Relaxed crystal structures

UPt2Si2 (P4/nmm), relaxed in PBE:
{"group": "P4/nmm", "origin": 2, "cell": {"a": 4.267, "c": 9.646}, "sites": [["U", "2c", 0.25, 0.25, 0.2523], ["Pt", "2a", 0.75, 0.25, 0], ["Pt", "2c", 0.25, 0.25, 0.6199], ["Si", "2b", 0.75, 0.25, 0.5], ["Si", "2c", 0.25, 0.25, 0.8669]]}

U2W3Si4 (P21/c), relaxed in PBE:
{"group": "P2_1/c", "cell": {"a": 6.876, "b": 6.898, "c": 6.749, "beta": 109.82}, "sites": [["U", "4e", 0.314, 0.1649, 0.4431], ["W", "2a", 0, 0, 0], ["W", "4e", 0.255, 0.8367, 0.747], ["Si", "4e", 0.9987, 0.3673, 0.1325], ["Si", "4e", 0.4114, 0.9561, 0.1314]]}

U4Ru7Si6 (Im-3m), relaxed in PBE:
{"group": "Im-3m", "cell": {"a": 8.181}, "sites": [["U", "8c", 0.25, 0.25, 0.25], ["Ru", "2a", 0, 0, 0], ["Ru", "12d", 0.25, 0, 0.5], ["Si", "12e", 0.3114, 0, 0]]}

U2Ta3Si4 (P21/c), relaxed in PBE:
{"group": "P2_1/c", "cell": {"a": 7.026, "b": 7.029, "c": 6.868, "beta": 109.61}, "sites": [["U", "4e", 0.3167, 0.1657, 0.4387], ["Ta", "2a", 0, 0, 0], ["Ta", "4e", 0.2494, 0.8253, 0.7519], ["Si", "4e", 1.0072, 0.3724, 0.1303], ["Si", "4e", 0.4174, 0.9611, 0.1345]]}

UTa4Si3 (I4/mcm), relaxed in PBE:
{"group": "I4/mcm", "cell": {"a": 6.861, "c": 11.854}, "sites": [["U", "4c", 0, 0, 0], ["Ta", "16l", 0.1628, 0.6628, 0.1499], ["Si", "4a", 0, 0, 0.25], ["Si", "8h", 0.3751, 0.8751, 0]]}

UTa5Si3 (Fmmm), relaxed in PBE:
{"group": "Fmmm", "cell": {"a": 8.686, "b": 27.634, "c": 5.075}, "sites": [["U", "8g", 0.1593, 0, 0], ["Ta", "16o", 0.1638, 0.3297, 0], ["Ta", "8h", 0, 0.1205, 0], ["Ta", "8h", 0, 0.2219, 0], ["Ta", "8h", 0, 0.4406, 0], ["Si", "16k", 0.25, 0.09, 0.25], ["Si", "8f", 0.25, 0.25, 0.25]]}

UTa4Si3 (I4/mcm), relaxed in PBE:
{"group": "I4/mcm", "cell": {"a": 10.289, "c": 5.049}, "sites": [["U", "4b", 0, 0.5, 0.25], ["Ta", "16k", 0.0734, 0.2179, 0], ["Si", "4a", 0, 0, 0.25], ["Si", "8h", 0.1736, 0.6736, 0]]}

UTa4Si3 (C2/m), relaxed in PBE:
{"group": "C2/m", "cell": {"a": 9.338, "b": 9.536, "c": 7.672, "beta": 127.56}, "sites": [["U", "4i", 0.1588, 0, 0.168], ["Ta", "4i", 0.5164, 0, 0.2037], ["Ta", "8j", 0.3505, 0.3334, 0.2037], ["Ta", "4f", 0.25, 0.25, 0.5], ["Si", "4g", 0, 0.2678, 0], ["Si", "4i", 0.131, 0, 0.5037], ["Si", "4h", 0, 0.3707, 0.5]]}

UTa5Si3 (C222), relaxed in PBE:
{"group": "C222", "cell": {"a": 5.027, "b": 8.73, "c": 13.872}, "sites": [["U", "4g", 0, 0.1715, 0], ["Ta", "8l", 0.2466, 0.5841, 0.3403], ["Ta", "4j", 0, 0.5, 0.1176], ["Ta", "4k", 0.25, 0.25, 0.2401], ["Ta", "4k", 0.25, 0.25, 0.4425], ["Si", "4i", 0, 0, 0.1797], ["Si", "4k", 0.25, 0.25, 0.8198], ["Si", "2d", 0, 0, 0.5], ["Si", "2c", 0.5, 0, 0.5]]}

Ta2Si (P6222), no spin, relaxed in PBE:
{"group": "P6_222", "cell": {"a": 5.046, "c": 13.257}, "sites": [["Ta", "6f", 0.5, 0, 0.1072], ["Ta", "6i", 0.1683, 0.3366, 0], ["Si", "3b", 0, 0, 0.5], ["Si", "3d", 0.5, 0, 0.5]]}

UTa5Si3 (Fmmm), relaxed in PBE:
{"group": "Fmmm", "cell": {"a": 8.671, "b": 9.094, "c": 15.575}, "sites": [["U", "8g", 0.1407, 0, 0], ["Ta", "16n", 0.1672, 0, 0.3341], ["Ta", "8h", 0, 0.3497, 0], ["Ta", "16m", 0, 0.3401, 0.3277], ["Si", "16j", 0.25, 0.25, 0.0882], ["Si", "8f", 0.25, 0.25, 0.25]]}
